Relaxed structures from a DFT study of the reaction Si (adatom) + Ge (top layer) → Si (top layer) + Ge (adatom) (incorporation of an adatom) on clean Si(001)-2×1, with its top layer of Ge

They can include metastable forms and reference structures, such as a clean host or a free molecule. Learned potentials proposed many of the starting structures, and made any amorphous part.

A slab (Ge16H32Si97), relaxed in r2SCAN+rVV10 with the first 64 atoms held:
145
Lattice="15.3748 0 0 0 15.3748 0 0 0 25" pbc="T T F"
H 1.922 0.789 6
H 5.766 0.789 6
H 9.609 0.789 6
H 13.453 0.789 6
H 1.922 3.055 6
H 5.766 3.055 6
H 9.609 3.055 6
H 13.453 3.055 6
H 1.922 4.633 6
H 5.766 4.633 6
H 9.609 4.633 6
H 13.453 4.633 6
H 1.922 6.899 6
H 5.766 6.899 6
H 9.609 6.899 6
H 13.453 6.899 6
H 1.922 8.476 6
H 5.766 8.476 6
H 9.609 8.476 6
H 13.453 8.476 6
H 1.922 10.742 6
H 5.766 10.742 6
H 9.609 10.742 6
H 13.453 10.742 6
H 1.922 12.32 6
H 5.766 12.32 6
H 9.609 12.32 6
H 13.453 12.32 6
H 1.922 14.586 6
H 5.766 14.586 6
H 9.609 14.586 6
H 13.453 14.586 6
Si 1.922 1.922 6.968
Si 5.766 1.922 6.968
Si 9.609 1.922 6.968
Si 13.453 1.922 6.968
Si 1.922 5.766 6.968
Si 5.766 5.766 6.968
Si 9.609 5.766 6.968
Si 13.453 5.766 6.968
Si 1.922 9.609 6.968
Si 5.766 9.609 6.968
Si 9.609 9.609 6.968
Si 13.453 9.609 6.968
Si 1.922 13.453 6.968
Si 5.766 13.453 6.968
Si 9.609 13.453 6.968
Si 13.453 13.453 6.968
Si 0 1.922 8.327
Si 3.844 1.922 8.327
Si 7.687 1.922 8.327
Si 11.531 1.922 8.327
Si 0 5.766 8.327
Si 3.844 5.766 8.327
Si 7.687 5.766 8.327
Si 11.531 5.766 8.327
Si 0 9.609 8.327
Si 3.844 9.609 8.327
Si 7.687 9.609 8.327
Si 11.531 9.609 8.327
Si 0 13.453 8.327
Si 3.844 13.453 8.327
Si 7.687 13.453 8.327
Si 11.531 13.453 8.327
Si 3.896 0.001 9.687
Si 7.673 0.003 9.688
Si 11.571 0.005 9.694
Si 15.359 -0.001 9.683
Si 3.84 3.835 9.667
Si 7.643 3.843 9.678
Si 11.549 3.84 9.68
Si 15.324 3.842 9.681
Si 3.886 7.695 9.671
Si 7.681 7.686 9.683
Si 11.587 7.689 9.683
Si 15.367 7.691 9.678
Si 3.87 11.526 9.696
Si 7.641 11.53 9.692
Si 11.535 11.53 9.693
Si 15.325 11.532 9.685
Si 9.619 0.012 10.989
Si 1.896 3.844 10.963
Si 9.593 3.856 10.963
Si 1.947 7.692 10.961
Si 9.641 7.71 10.969
Si 1.902 11.529 10.964
Si 9.58 11.519 10.991
Si 1.943 15.373 10.963
Si 5.726 3.817 11.074
Si 13.432 3.846 11.114
Si 5.777 7.711 11.087
Si 13.489 7.702 11.108
Si 5.758 11.507 11.145
Si 13.428 11.534 11.119
Si 5.793 15.365 11.128
Si 13.476 15.372 11.119
Si 1.915 1.921 12.297
Si 9.583 1.956 12.328
Si 1.938 5.769 12.293
Si 9.68 5.777 12.286
Si 1.927 9.608 12.306
Si 9.578 9.601 12.343
Si 1.921 13.452 12.299
Si 9.603 13.457 12.316
Si 5.718 5.755 12.399
Si 5.742 1.925 12.514
Si 13.459 1.921 12.509
Si 13.494 5.777 12.49
Si 13.45 9.616 12.516
Si 5.768 13.441 12.525
Si 13.446 13.454 12.521
Si 5.805 9.581 12.561
Si 7.731 5.738 13.577
Si 3.756 1.785 13.793
Si 11.462 1.794 13.788
Si 7.717 2.025 13.828
Si 0.074 2.054 13.796
Si 0.097 5.646 13.782
Si 3.797 5.89 13.777
Si 11.521 5.961 13.777
Si 3.782 9.467 13.793
Si 11.454 9.484 13.79
Si 0.073 9.739 13.793
Si 0.071 13.323 13.792
Si 7.755 13.288 13.814
Si 3.767 13.571 13.792
Si 11.45 13.579 13.805
Si 7.798 9.572 13.888
Ge 2.924 3.848 14.594
Ge 10.741 3.897 14.574
Ge 0.951 7.695 14.604
Ge 2.913 11.515 14.604
Ge 10.585 11.523 14.614
Ge 8.616 15.34 14.645
Ge 0.932 15.373 14.602
Si 8.539 7.581 14.977
Ge 8.327 3.946 15.209
Ge 11.007 0.008 15.414
Ge 0.538 3.855 15.401
Ge 3.346 7.671 15.402
Ge 10.994 7.694 15.397
Ge 0.529 11.53 15.404
Ge 8.214 11.476 15.412
Ge 3.315 15.366 15.407
Ge 6.985 6 15.947

A slab (Ge16H32Si97), relaxed in r2SCAN+rVV10 with the first 64 atoms held:
145
Lattice="15.3748 0 0 0 15.3748 0 0 0 25" pbc="T T F"
H 1.922 0.789 6
H 5.766 0.789 6
H 9.609 0.789 6
H 13.453 0.789 6
H 1.922 3.055 6
H 5.766 3.055 6
H 9.609 3.055 6
H 13.453 3.055 6
H 1.922 4.633 6
H 5.766 4.633 6
H 9.609 4.633 6
H 13.453 4.633 6
H 1.922 6.899 6
H 5.766 6.899 6
H 9.609 6.899 6
H 13.453 6.899 6
H 1.922 8.476 6
H 5.766 8.476 6
H 9.609 8.476 6
H 13.453 8.476 6
H 1.922 10.742 6
H 5.766 10.742 6
H 9.609 10.742 6
H 13.453 10.742 6
H 1.922 12.32 6
H 5.766 12.32 6
H 9.609 12.32 6
H 13.453 12.32 6
H 1.922 14.586 6
H 5.766 14.586 6
H 9.609 14.586 6
H 13.453 14.586 6
Si 1.922 1.922 6.968
Si 5.766 1.922 6.968
Si 9.609 1.922 6.968
Si 13.453 1.922 6.968
Si 1.922 5.766 6.968
Si 5.766 5.766 6.968
Si 9.609 5.766 6.968
Si 13.453 5.766 6.968
Si 1.922 9.609 6.968
Si 5.766 9.609 6.968
Si 9.609 9.609 6.968
Si 13.453 9.609 6.968
Si 1.922 13.453 6.968
Si 5.766 13.453 6.968
Si 9.609 13.453 6.968
Si 13.453 13.453 6.968
Si 0 1.922 8.327
Si 3.844 1.922 8.327
Si 7.687 1.922 8.327
Si 11.531 1.922 8.327
Si 0 5.766 8.327
Si 3.844 5.766 8.327
Si 7.687 5.766 8.327
Si 11.531 5.766 8.327
Si 0 9.609 8.327
Si 3.844 9.609 8.327
Si 7.687 9.609 8.327
Si 11.531 9.609 8.327
Si 0 13.453 8.327
Si 3.844 13.453 8.327
Si 7.687 13.453 8.327
Si 11.531 13.453 8.327
Si 3.889 -0.001 9.693
Si 11.58 0.001 9.685
Si 15.37 0 9.693
Si 3.859 3.847 9.689
Si 7.634 3.843 9.685
Si 11.546 3.843 9.683
Si 15.334 3.849 9.694
Si 3.884 7.687 9.678
Si 7.691 7.678 9.667
Si 11.584 7.686 9.678
Si 15.36 7.685 9.681
Si 3.851 11.53 9.685
Si 7.641 11.539 9.671
Si 11.538 11.534 9.678
Si 15.319 11.532 9.686
Si 7.663 15.37 9.695
Si 9.586 3.839 10.959
Si 1.911 3.862 10.988
Si 1.937 7.71 10.969
Si 9.639 7.685 10.961
Si 9.58 11.533 10.957
Si 1.891 11.555 10.972
Si 1.949 15.367 10.993
Si 9.629 15.371 10.967
Si 13.477 0.004 11.116
Si 5.741 3.834 11.128
Si 13.43 3.844 11.121
Si 5.804 7.658 11.069
Si 13.474 7.688 11.111
Si 5.752 11.549 11.094
Si 13.415 11.542 11.11
Si 5.775 15.351 11.143
Si 1.927 1.932 12.316
Si 9.609 1.92 12.301
Si 1.944 5.806 12.327
Si 9.616 5.761 12.293
Si 1.857 9.631 12.301
Si 9.591 9.611 12.29
Si 1.95 13.447 12.344
Si 9.603 13.447 12.305
Si 5.813 9.588 12.402
Si 5.766 1.91 12.525
Si 13.46 1.924 12.52
Si 5.792 5.77 12.511
Si 13.449 5.769 12.512
Si 13.413 9.615 12.49
Si 13.454 13.461 12.512
Si 5.731 13.426 12.559
Si 3.805 9.542 13.59
Si 3.778 1.759 13.813
Si 11.461 1.795 13.791
Si 7.764 2.046 13.797
Si 0.08 2.052 13.805
Si 0.072 5.643 13.793
Si 7.776 5.661 13.801
Si 3.813 5.859 13.819
Si 11.454 5.897 13.792
Si 11.43 9.494 13.777
Si 7.734 9.694 13.786
Si 0.005 9.805 13.782
Si 0.07 13.327 13.791
Si 7.75 13.304 13.797
Si 11.458 13.585 13.791
Si 3.736 13.45 13.876
Si 8.634 7.689 14.504
Ge 2.917 3.805 14.64
Ge 10.604 3.845 14.606
Ge 0.796 7.743 14.586
Ge 10.586 11.54 14.606
Ge 0.944 15.368 14.611
Ge 8.617 15.36 14.605
Ge 2.994 11.455 15.069
Ge 3.211 7.757 15.222
Ge 11.001 0.001 15.402
Ge 8.22 3.85 15.411
Ge 0.527 3.853 15.416
Ge 10.923 7.7 15.37
Ge 0.463 11.543 15.42
Ge 8.188 11.497 15.404
Ge 3.317 15.331 15.412
Ge 4.6 9.8 15.938

A slab (Ge16H32Si97), relaxed in r2SCAN+rVV10 with the first 64 atoms held:
145
Lattice="15.3748 0 0 0 15.3748 0 0 0 25" pbc="T T F"
H 1.922 0.789 6
H 5.766 0.789 6
H 9.609 0.789 6
H 13.453 0.789 6
H 1.922 3.055 6
H 5.766 3.055 6
H 9.609 3.055 6
H 13.453 3.055 6
H 1.922 4.633 6
H 5.766 4.633 6
H 9.609 4.633 6
H 13.453 4.633 6
H 1.922 6.899 6
H 5.766 6.899 6
H 9.609 6.899 6
H 13.453 6.899 6
H 1.922 8.476 6
H 5.766 8.476 6
H 9.609 8.476 6
H 13.453 8.476 6
H 1.922 10.742 6
H 5.766 10.742 6
H 9.609 10.742 6
H 13.453 10.742 6
H 1.922 12.32 6
H 5.766 12.32 6
H 9.609 12.32 6
H 13.453 12.32 6
H 1.922 14.586 6
H 5.766 14.586 6
H 9.609 14.586 6
H 13.453 14.586 6
Si 1.922 1.922 6.968
Si 5.766 1.922 6.968
Si 9.609 1.922 6.968
Si 13.453 1.922 6.968
Si 1.922 5.766 6.968
Si 5.766 5.766 6.968
Si 9.609 5.766 6.968
Si 13.453 5.766 6.968
Si 1.922 9.609 6.968
Si 5.766 9.609 6.968
Si 9.609 9.609 6.968
Si 13.453 9.609 6.968
Si 1.922 13.453 6.968
Si 5.766 13.453 6.968
Si 9.609 13.453 6.968
Si 13.453 13.453 6.968
Si 0 1.922 8.327
Si 3.844 1.922 8.327
Si 7.687 1.922 8.327
Si 11.531 1.922 8.327
Si 0 5.766 8.327
Si 3.844 5.766 8.327
Si 7.687 5.766 8.327
Si 11.531 5.766 8.327
Si 0 9.609 8.327
Si 3.844 9.609 8.327
Si 7.687 9.609 8.327
Si 11.531 9.609 8.327
Si 0 13.453 8.327
Si 3.844 13.453 8.327
Si 7.687 13.453 8.327
Si 11.531 13.453 8.327
Si 0.004 0.009 9.667
Si 3.895 0.002 9.68
Si 7.672 0.002 9.681
Si 11.572 0 9.68
Si 3.861 3.845 9.684
Si 7.646 3.838 9.692
Si 11.545 3.841 9.688
Si 15.323 3.844 9.687
Si 3.892 7.686 9.683
Si 7.683 7.688 9.693
Si 11.578 7.688 9.69
Si 15.351 7.692 9.695
Si 3.852 11.527 9.68
Si 7.631 11.531 9.683
Si 11.537 11.531 9.684
Si 15.329 11.524 9.673
Si 1.948 0.001 10.963
Si 1.901 3.847 10.962
Si 9.596 3.825 10.985
Si 1.943 7.691 10.965
Si 9.64 7.695 10.991
Si 1.896 11.527 10.96
Si 9.576 11.507 10.968
Si 9.623 15.353 10.972
Si 5.787 0 11.113
Si 13.493 0.029 11.072
Si 5.745 3.847 11.122
Si 13.425 3.856 11.127
Si 5.788 7.683 11.115
Si 13.463 7.711 11.14
Si 5.731 11.517 11.112
Si 13.437 11.51 11.093
Si 1.932 1.924 12.297
Si 9.63 1.883 12.329
Si 1.924 5.767 12.3
Si 9.612 5.754 12.313
Si 1.916 9.612 12.307
Si 9.633 9.616 12.339
Si 9.541 13.43 12.3
Si 1.908 13.45 12.292
Si 13.497 13.47 12.402
Si 5.763 1.922 12.511
Si 13.477 1.922 12.511
Si 5.775 5.767 12.521
Si 13.452 5.781 12.525
Si 5.769 9.597 12.513
Si 5.727 13.445 12.49
Si 13.416 9.632 12.559
Si 11.489 13.521 13.589
Si 3.773 1.79 13.798
Si 11.5 1.831 13.82
Si 0.088 2.062 13.791
Si 7.758 2.051 13.797
Si 0.078 5.65 13.793
Si 7.769 5.667 13.815
Si 3.775 5.895 13.792
Si 11.46 5.927 13.809
Si 3.772 9.479 13.793
Si 7.759 9.697 13.801
Si 0.061 9.752 13.795
Si 0.047 13.332 13.773
Si 7.693 13.253 13.784
Si 3.748 13.573 13.781
Si 11.417 9.616 13.87
Si 8.652 7.691 14.524
Ge 2.916 3.845 14.603
Ge 10.607 3.884 14.643
Ge 0.932 7.704 14.603
Ge 2.897 11.524 14.604
Ge 8.481 15.321 14.587
Ge 0.921 15.373 14.591
Ge 10.684 11.608 15.068
Ge 10.898 15.305 15.221
Ge 8.215 3.849 15.421
Ge 0.532 3.855 15.407
Ge 3.315 7.688 15.405
Ge 10.93 7.731 15.377
Ge 8.155 11.504 15.419
Ge 0.499 11.551 15.401
Ge 3.304 15.363 15.402
Ge 12.289 13.263 15.937

A slab (Ge16H32Si97), relaxed in r2SCAN+rVV10 with the first 64 atoms held:
145
Lattice="15.3748 0 0 0 15.3748 0 0 0 25" pbc="T T F"
H 1.922 0.789 6
H 5.766 0.789 6
H 9.609 0.789 6
H 13.453 0.789 6
H 1.922 3.055 6
H 5.766 3.055 6
H 9.609 3.055 6
H 13.453 3.055 6
H 1.922 4.633 6
H 5.766 4.633 6
H 9.609 4.633 6
H 13.453 4.633 6
H 1.922 6.899 6
H 5.766 6.899 6
H 9.609 6.899 6
H 13.453 6.899 6
H 1.922 8.476 6
H 5.766 8.476 6
H 9.609 8.476 6
H 13.453 8.476 6
H 1.922 10.742 6
H 5.766 10.742 6
H 9.609 10.742 6
H 13.453 10.742 6
H 1.922 12.32 6
H 5.766 12.32 6
H 9.609 12.32 6
H 13.453 12.32 6
H 1.922 14.586 6
H 5.766 14.586 6
H 9.609 14.586 6
H 13.453 14.586 6
Si 1.922 1.922 6.968
Si 5.766 1.922 6.968
Si 9.609 1.922 6.968
Si 13.453 1.922 6.968
Si 1.922 5.766 6.968
Si 5.766 5.766 6.968
Si 9.609 5.766 6.968
Si 13.453 5.766 6.968
Si 1.922 9.609 6.968
Si 5.766 9.609 6.968
Si 9.609 9.609 6.968
Si 13.453 9.609 6.968
Si 1.922 13.453 6.968
Si 5.766 13.453 6.968
Si 9.609 13.453 6.968
Si 13.453 13.453 6.968
Si 0 1.922 8.327
Si 3.844 1.922 8.327
Si 7.687 1.922 8.327
Si 11.531 1.922 8.327
Si 0 5.766 8.327
Si 3.844 5.766 8.327
Si 7.687 5.766 8.327
Si 11.531 5.766 8.327
Si 0 9.609 8.327
Si 3.844 9.609 8.327
Si 7.687 9.609 8.327
Si 11.531 9.609 8.327
Si 0 13.453 8.327
Si 3.844 13.453 8.327
Si 7.687 13.453 8.327
Si 11.531 13.453 8.327
Si 7.672 0 9.683
Si 11.582 0 9.687
Si 3.849 3.845 9.694
Si 7.636 3.842 9.683
Si 11.555 3.848 9.695
Si 15.329 3.845 9.694
Si 3.898 7.686 9.683
Si 7.68 7.684 9.678
Si 11.577 7.68 9.67
Si 15.369 7.688 9.684
Si 3.86 11.533 9.682
Si 7.635 11.534 9.678
Si 11.527 11.54 9.667
Si 15.331 11.531 9.68
Si 3.885 15.37 9.694
Si 15.36 15.372 9.688
Si 9.629 0.003 10.965
Si 9.586 3.846 10.961
Si 1.894 3.855 10.994
Si 1.953 7.664 10.973
Si 9.638 7.684 10.957
Si 1.906 11.509 10.968
Si 9.58 11.532 10.959
Si 1.933 15.36 10.987
Si 5.789 0.002 11.121
Si 13.479 0.011 11.126
Si 5.743 3.842 11.119
Si 13.442 3.869 11.143
Si 5.8 7.674 11.106
Si 13.468 7.667 11.09
Si 5.746 11.529 11.114
Si 13.411 11.557 11.074
Si 1.917 1.914 12.316
Si 9.607 1.925 12.3
Si 1.893 5.773 12.346
Si 9.613 5.766 12.3
Si 1.984 9.589 12.301
Si 9.622 9.608 12.287
Si 1.897 13.415 12.323
Si 9.6 13.453 12.298
Si 13.406 9.622 12.403
Si 5.761 1.922 12.521
Si 13.454 1.935 12.524
Si 5.768 5.761 12.513
Si 5.807 9.597 12.487
Si 5.771 13.452 12.511
Si 13.428 13.452 12.512
Si 13.488 5.794 12.561
Si 0.038 9.668 13.591
Si 3.765 1.795 13.804
Si 11.454 1.806 13.792
Si 0.067 2.087 13.813
Si 7.759 2.056 13.795
Si 7.762 5.668 13.802
Si 3.775 5.893 13.791
Si 11.463 5.906 13.789
Si 3.839 9.413 13.78
Si 11.477 9.49 13.771
Si 7.784 9.693 13.788
Si 7.76 13.313 13.8
Si 0.032 13.362 13.819
Si 3.771 13.577 13.786
Si 11.444 13.592 13.793
Si 0.107 5.772 13.878
Si 8.661 7.679 14.513
Ge 0.93 0.041 14.638
Ge 8.617 -0.001 14.604
Ge 2.9 3.853 14.61
Ge 10.602 3.86 14.607
Ge 3.051 11.476 14.583
Ge 10.612 11.53 14.596
Ge 0.846 7.766 15.074
Ge 0.635 11.461 15.217
Ge 11.001 0.011 15.406
Ge 0.528 3.889 15.411
Ge 8.217 3.858 15.407
Ge 3.377 7.677 15.417
Ge 10.958 7.705 15.369
Ge 8.225 11.501 15.403
Ge 3.32 15.366 15.411
Ge 14.622 9.431 15.944

A slab (Ge16H32Si97), relaxed in r2SCAN+rVV10 with the first 64 atoms held:
145
Lattice="15.3748 0 0 0 15.3748 0 0 0 25" pbc="T T F"
H 1.922 0.789 6
H 5.766 0.789 6
H 9.609 0.789 6
H 13.453 0.789 6
H 1.922 3.055 6
H 5.766 3.055 6
H 9.609 3.055 6
H 13.453 3.055 6
H 1.922 4.633 6
H 5.766 4.633 6
H 9.609 4.633 6
H 13.453 4.633 6
H 1.922 6.899 6
H 5.766 6.899 6
H 9.609 6.899 6
H 13.453 6.899 6
H 1.922 8.476 6
H 5.766 8.476 6
H 9.609 8.476 6
H 13.453 8.476 6
H 1.922 10.742 6
H 5.766 10.742 6
H 9.609 10.742 6
H 13.453 10.742 6
H 1.922 12.32 6
H 5.766 12.32 6
H 9.609 12.32 6
H 13.453 12.32 6
H 1.922 14.586 6
H 5.766 14.586 6
H 9.609 14.586 6
H 13.453 14.586 6
Si 1.922 1.922 6.968
Si 5.766 1.922 6.968
Si 9.609 1.922 6.968
Si 13.453 1.922 6.968
Si 1.922 5.766 6.968
Si 5.766 5.766 6.968
Si 9.609 5.766 6.968
Si 13.453 5.766 6.968
Si 1.922 9.609 6.968
Si 5.766 9.609 6.968
Si 9.609 9.609 6.968
Si 13.453 9.609 6.968
Si 1.922 13.453 6.968
Si 5.766 13.453 6.968
Si 9.609 13.453 6.968
Si 13.453 13.453 6.968
Si 0 1.922 8.327
Si 3.844 1.922 8.327
Si 7.687 1.922 8.327
Si 11.531 1.922 8.327
Si 0 5.766 8.327
Si 3.844 5.766 8.327
Si 7.687 5.766 8.327
Si 11.531 5.766 8.327
Si 0 9.609 8.327
Si 3.844 9.609 8.327
Si 7.687 9.609 8.327
Si 11.531 9.609 8.327
Si 0 13.453 8.327
Si 3.844 13.453 8.327
Si 7.687 13.453 8.327
Si 11.531 13.453 8.327
Si 7.676 0.001 9.688
Si 11.575 0.001 9.691
Si 15.354 0 9.688
Si 3.86 3.843 9.68
Si 7.644 3.845 9.687
Si 11.545 3.842 9.681
Si 15.333 3.84 9.676
Si 3.898 7.688 9.685
Si 7.671 7.686 9.682
Si 11.575 7.688 9.685
Si 15.365 7.69 9.684
Si 3.862 11.528 9.689
Si 7.632 11.532 9.68
Si 11.546 11.534 9.677
Si 15.325 11.531 9.685
Si 3.89 15.373 9.68
Si 9.587 11.54 10.945
Si 9.63 0.012 10.985
Si 1.903 3.842 10.961
Si 9.596 3.859 10.971
Si 1.948 7.688 10.965
Si 9.625 7.691 10.966
Si 1.9 11.529 10.965
Si 1.941 15.373 10.963
Si 13.469 0 11.128
Si 5.742 3.838 11.111
Si 13.438 3.826 11.098
Si 5.791 7.684 11.124
Si 13.475 7.69 11.111
Si 5.747 11.518 11.131
Si 13.425 11.533 11.118
Si 5.783 15.365 11.112
Si 1.916 1.921 12.298
Si 9.596 1.946 12.322
Si 1.934 5.763 12.297
Si 9.596 5.78 12.307
Si 1.925 9.609 12.305
Si 9.569 9.622 12.275
Si 9.593 13.45 12.304
Si 1.916 13.451 12.3
Si 5.751 1.91 12.497
Si 13.444 1.925 12.524
Si 13.495 5.749 12.472
Si 5.774 5.753 12.507
Si 5.79 9.598 12.539
Si 13.457 9.609 12.515
Si 5.76 13.448 12.514
Si 13.444 13.45 12.523
Si 11.51 5.829 13.73
Si 11.42 9.588 13.744
Si 3.765 1.787 13.786
Si 11.446 1.826 13.814
Si 0.069 2.05 13.793
Si 7.725 2.053 13.789
Si 0.087 5.629 13.786
Si 7.771 5.697 13.782
Si 3.782 5.89 13.788
Si 3.778 9.475 13.797
Si 0.074 9.737 13.799
Si 7.807 9.7 13.819
Si 0.069 13.32 13.795
Si 7.746 13.315 13.803
Si 3.765 13.578 13.79
Si 11.442 13.591 13.798
Ge 8.595 0.005 14.595
Ge 2.915 3.841 14.598
Ge 0.937 7.682 14.601
Ge 2.912 11.525 14.604
Ge 10.526 11.581 14.649
Ge 0.931 15.373 14.601
Ge 10.564 3.865 14.654
Si 8.263 7.681 14.934
Ge 11.012 7.682 15.144
Ge 10.975 0.015 15.395
Ge 0.531 3.841 15.406
Ge 8.158 3.872 15.41
Ge 3.32 7.679 15.405
Ge 0.528 11.53 15.41
Ge 8.147 11.519 15.438
Ge 3.314 15.372 15.403
Ge 9.418 6.566 16.652
